Relaxed structures from a DFT study of gaseous AgCl(PMe3); name: chloro(trimethylphosphine)silver

They can include metastable forms and fragments. An ion may have rearranged or come apart. Learned potentials proposed many of the starting structures.

The neutral form of AgCl(PMe3) (1 Ag, 3 C, 1 Cl, 9 H and 1 P atoms, singlet), relaxed in ωB97X-D3(BJ):
15
pbc="F F F"
Ag 0.635 -2.352 0.786
Cl 1.222 -4.459 1.476
C 1.383 0.684 -0.774
P 0.056 -0.221 0.077
C -0.455 0.921 1.394
C -1.325 -0.151 -1.102
H 1.048 1.684 -1.087
H 2.247 0.783 -0.101
H 1.704 0.114 -1.658
H -0.71 1.912 0.987
H -1.329 0.507 1.918
H 0.361 1.026 2.123
H -2.221 -0.592 -0.642
H -1.542 0.886 -1.401
H -1.074 -0.742 -1.994

The cation of AgCl(PMe3) (1 Ag, 3 C, 1 Cl, 9 H and 1 P atoms, charge +1, doublet), relaxed in ωB97X-D3(BJ):
15
pbc="F F F"
Ag 1.431 0.203 -2.243
Cl 0.745 -1.978 -2.591
C -1.551 -0.167 -0.55
P 0.179 0.151 -0.195
C 0.3 1.721 0.682
C 0.816 -1.144 0.872
H -2.114 -0.18 0.397
H -1.644 -1.137 -1.058
H -1.954 0.623 -1.2
H -0.287 1.655 1.613
H 1.348 1.938 0.936
H -0.102 2.537 0.064
H 0.721 -2.112 0.363
H 1.875 -0.957 1.101
H 0.238 -1.152 1.81

The anion of AgCl(PMe3) (1 Ag, 3 C, 1 Cl, 9 H and 1 P atoms, charge -1, doublet), relaxed in ωB97X-D3(BJ):
15
pbc="F F F"
Ag -0.045 -2.787 0.966
Cl 2.348 -1.996 1.672
C 1.085 -0.108 -1.125
P -0.273 -0.448 0.047
C 0.069 0.772 1.361
C -1.698 0.33 -0.811
H 1.152 0.962 -1.386
H 2.014 -0.446 -0.642
H 0.933 -0.7 -2.041
H 0.196 1.792 0.96
H -0.756 0.764 2.09
H 0.987 0.441 1.871
H -2.579 0.3 -0.151
H -1.495 1.376 -1.097
H -1.938 -0.252 -1.714
